Relaxed surfaces of LaRu2Ge2 (I4/mmm)

Miller indices refer to the conventional cell with roughly a = 4.3 Å, c = 10.1 Å. A slab's termination, or an adsorbate's site, needn't be the most stable one. Unless it was free, the lattice is the bulk crystal's, which may come from another functional.

A (001) slab (12 Ge, 6 La and 12 Ru atoms), relaxed in r2SCAN:
30
Lattice="6.0936 0 0 0 6.0936 0 0 0 30.8433" pbc="T T F"
La 0 0 8.294
Ge 3.047 0 9.203
Ge 0 3.047 9.207
Ru 1.548 1.547 10.375
Ru 4.546 1.547 10.375
Ru 1.548 4.547 10.375
Ru 4.546 4.547 10.375
Ge 0 0 11.512
Ge 3.047 3.047 11.557
La 3.047 0 12.857
La 0 3.047 12.862
Ge 0 0 14.272
Ge 3.047 3.047 14.297
Ru 1.522 1.523 15.422
Ru 4.572 1.523 15.422
Ru 1.522 4.57 15.422
Ru 4.572 4.57 15.422
Ge 3.047 0 16.546
Ge 0 3.047 16.571
La 0 0 17.982
La 3.047 3.047 17.986
Ge 3.047 0 19.287
Ge 0 3.047 19.331
Ru 1.548 1.5 20.468
Ru 4.546 1.5 20.468
Ru 1.548 4.594 20.468
Ru 4.546 4.594 20.468
Ge 0 0 21.637
Ge 3.047 3.047 21.64
La 0 3.047 22.549

A (001) slab (6 Ge, 3 La and 6 Ru atoms), relaxed in r2SCAN with the first 5 atoms held:
15
Lattice="4.3089 0 0 0 4.3089 0 0 0 29.4497" pbc="T T F"
Ge 2.154 2.154 12.888
Ru 2.154 0 14.028
Ru 0 2.154 14.028
Ge 0 0 15.168
La 2.154 2.154 16.562
Ge 0 0 7.925
Ru 2.154 0 8.999
Ru 0 2.154 8.999
Ge 2.154 2.154 10.086
La 0 0 11.427
Ge 0 0 17.946
Ru 2.154 0 19.145
Ru 0 2.154 19.145
Ge 2.154 2.154 20.402
La 0 0 21.26
